Relaxed point defects in Zr4BN3 (Pm-3m)

Each is one defect in a periodic cell, named by the atoms that it adds and removes. Nearby atoms may have rearranged, and its site needn't be the most stable one. Unless it was free, the lattice is the bulk crystal's, which may come from another functional.

Ga in place of one Zr atom (B8GaN24Zr31), relaxed in r2SCAN:
64
Lattice="9.3137 0 0 0 9.3137 0 0 0 9.3137" pbc="T T T"
N 2.338 0.008 0.006
Zr 4.661 0.011 0.009
N 6.983 0.007 0.006
Zr 2.281 2.33 0.001
N 4.661 2.33 0.019
Zr 7.04 2.33 0.001
Zr 4.661 4.65 0.008
N 2.338 4.653 0.006
N 6.983 4.653 0.006
N 0.004 6.987 0.012
Zr 2.327 6.987 0.007
N 4.661 6.987 0
Zr 6.995 6.987 0.007
Zr 2.283 0.002 2.329
N 4.661 0.02 2.33
Zr 7.039 0.002 2.329
B 2.214 2.33 2.329
Zr 4.661 2.33 2.328
B 7.107 2.33 2.329
N 4.661 4.641 2.329
N 0.004 4.714 2.332
Zr 2.287 4.658 2.329
Zr 7.035 4.658 2.329
Zr 0.004 6.985 2.33
B 2.343 6.986 2.329
Zr 4.661 6.988 2.328
B 6.978 6.986 2.329
N 0.004 9.251 2.332
Ga 0.004 2.353 2.372
Zr 4.661 0.009 4.65
N 4.661 2.33 4.64
N 0.004 6.987 4.648
N 2.338 0.007 4.652
N 6.983 0.007 4.652
N 0.004 2.332 4.708
Zr 2.289 2.331 4.656
Zr 7.033 2.33 4.657
Zr 0.004 4.687 4.684
N 2.338 4.653 4.652
Zr 4.66 4.652 4.651
N 6.983 4.654 4.652
Zr 2.33 6.987 4.653
N 4.661 6.987 4.659
Zr 6.991 6.987 4.653
Zr 0.004 9.289 4.677
N 0.004 0.013 6.986
Zr 2.328 0.007 6.986
N 4.661 0.001 6.986
Zr 6.994 0.007 6.986
Zr 0.004 2.33 6.982
B 2.343 2.33 6.985
Zr 4.661 2.33 6.988
B 6.978 2.33 6.985
N 0.004 4.649 6.986
Zr 2.329 4.654 6.986
N 4.661 4.66 6.986
Zr 6.992 4.654 6.986
Zr 0.004 6.988 6.987
B 2.333 6.988 6.987
Zr 4.661 6.988 6.988
B 6.988 6.988 6.987
N 0.004 2.331 9.245
Zr 0.004 4.675 9.291
Zr 0.004 9.3 9.297

Ga in place of one B atom (B7GaN24Zr32), relaxed in r2SCAN:
64
Lattice="9.3137 0 0 0 9.3137 0 0 0 9.3137" pbc="T T T"
Zr 0.018 0.016 0.015
Zr 4.647 0.016 0.015
Zr 0.018 4.645 0.015
Zr 4.647 4.645 0.015
Ga 2.332 2.331 2.33
Zr 4.779 2.33 2.33
B 6.989 2.331 2.33
Zr 9.2 2.331 2.33
N 4.677 4.675 2.33
Zr 6.99 4.674 2.33
N 9.301 4.675 2.33
Zr 2.332 4.777 2.33
B 2.332 6.988 2.33
Zr 4.676 6.988 2.33
B 6.989 6.987 2.33
Zr 9.303 6.987 2.33
Zr 2.332 9.198 2.33
N 4.677 9.3 2.33
Zr 6.989 9.301 2.33
N 9.301 9.3 2.33
Zr 0.018 0.016 4.644
Zr 4.647 0.016 4.644
Zr 0.018 4.645 4.644
Zr 4.647 4.645 4.644
N 4.677 2.331 4.674
Zr 6.99 2.331 4.673
N 9.301 2.331 4.674
N 2.332 4.675 4.674
N 6.989 4.665 4.664
Zr 2.332 6.988 4.673
N 4.667 6.987 4.664
Zr 6.989 6.987 4.665
N 9.311 6.987 4.664
N 2.333 9.3 4.674
N 6.989 9.31 4.664
Zr 2.332 2.33 4.776
B 2.332 2.331 6.987
Zr 4.676 2.331 6.987
B 6.989 2.331 6.987
Zr 9.303 2.331 6.987
Zr 2.332 4.674 6.987
N 4.667 4.665 6.987
Zr 6.989 4.666 6.987
N 9.311 4.665 6.987
B 2.332 6.987 6.987
Zr 4.668 6.987 6.987
B 6.989 6.987 6.987
Zr 9.311 6.988 6.987
Zr 2.332 9.301 6.987
N 4.667 9.31 6.987
Zr 6.989 9.309 6.987
N 9.311 9.31 6.987
Zr 2.332 2.331 9.197
N 4.677 2.331 9.299
Zr 6.989 2.331 9.3
N 9.301 2.331 9.299
N 2.333 4.675 9.299
N 6.989 4.665 9.309
Zr 2.332 6.988 9.3
N 4.667 6.987 9.309
Zr 6.989 6.987 9.308
N 9.311 6.987 9.309
N 2.333 9.3 9.299
N 6.989 9.31 9.309

Ga in place of one N atom (B8GaN23Zr32), relaxed in r2SCAN:
64
Lattice="9.3137 0 0 0 9.3137 0 0 0 9.3137" pbc="T T T"
Ga 2.328 0 0
Zr 4.807 0 0
N 6.985 0 0
Zr 9.164 0 0
Zr 6.985 2.35 0
N 4.691 2.375 0
N 9.28 2.375 0
Zr 2.328 2.483 0
N 2.328 4.657 0
Zr 4.689 4.657 0
N 6.985 4.657 0
Zr 9.281 4.657 0
Zr 2.328 6.831 0
N 4.691 6.939 0
N 9.28 6.939 0
Zr 6.985 6.964 0
Zr 6.985 0 2.35
Zr 0.001 2.324 2.324
B 2.328 2.34 2.34
Zr 4.656 2.324 2.324
B 6.985 2.333 2.333
N 4.667 4.657 2.336
Zr 6.985 4.657 2.341
N 9.304 4.657 2.336
Zr 0.001 6.99 2.324
B 2.328 6.974 2.34
Zr 4.656 6.99 2.324
B 6.985 6.981 2.333
N 4.691 0 2.375
N 9.28 0 2.375
Zr 2.328 4.657 2.364
Zr 2.328 0 2.483
N 2.328 0 4.657
Zr 4.689 0 4.657
N 6.985 0 4.657
Zr 9.281 0 4.657
N 4.667 2.336 4.657
Zr 6.985 2.341 4.657
N 9.304 2.336 4.657
Zr 2.328 2.364 4.657
N 2.328 4.657 4.657
Zr 4.667 4.657 4.657
N 6.985 4.657 4.657
Zr 9.303 4.657 4.657
Zr 2.328 6.95 4.657
N 4.667 6.978 4.657
Zr 6.985 6.973 4.657
N 9.304 6.978 4.657
Zr 2.328 0 6.831
N 4.691 0 6.939
N 9.28 0 6.939
Zr 2.328 4.657 6.95
Zr 6.985 0 6.964
Zr 0.001 2.324 6.99
B 2.328 2.34 6.974
Zr 4.656 2.324 6.99
B 6.985 2.333 6.981
N 4.667 4.657 6.978
Zr 6.985 4.657 6.973
N 9.304 4.657 6.978
Zr 0.001 6.99 6.99
B 2.328 6.974 6.974
Zr 4.656 6.99 6.99
B 6.985 6.981 6.981
